Relaxed structures: Sr2AsH

In Sr2AsH, every As atom was replaced by P or Bi. Each began in the structure of Sr2AsH, and the atoms and the lattice relaxed within its symmetry.

Sr2PH (P4/mmm), unstable to distortion according to a learned potential, relaxed in PBEsol (GPAW):
{"group": "P4/mmm", "cell": {"a": 4.954, "c": 3.934}, "sites": [["H", "1a", 0, 0, 0], ["P", "1d", 0.5, 0.5, 0.5], ["Sr", "2f", 0, 0.5, 0]]}

Sr2BiH (P4/mmm), relaxed in PBEsol (GPAW):
{"group": "P4/mmm", "cell": {"a": 5.254, "c": 4.404}, "sites": [["Bi", "1d", 0.5, 0.5, 0.5], ["H", "1a", 0, 0, 0], ["Sr", "2f", 0, 0.5, 0]]}

Sr2PH (P4/mmm), held on the lattice of Sr2AsH, relaxed in PBE (VASP):
{"group": "P4/mmm", "cell": {"a": 5.096, "c": 4.116}, "sites": [["H", "1a", 0, 0, 0], ["P", "1d", 0.5, 0.5, 0.5], ["Sr", "2f", 0, 0.5, 0]]}

Sr2PH (P4/mmm), held on the lattice of Sr2AsH, relaxed in PBEsol (GPAW):
{"group": "P4/mmm", "cell": {"a": 5.026, "c": 4.04}, "sites": [["H", "1a", 0, 0, 0], ["P", "1d", 0.5, 0.5, 0.5], ["Sr", "2f", 0, 0.5, 0]]}
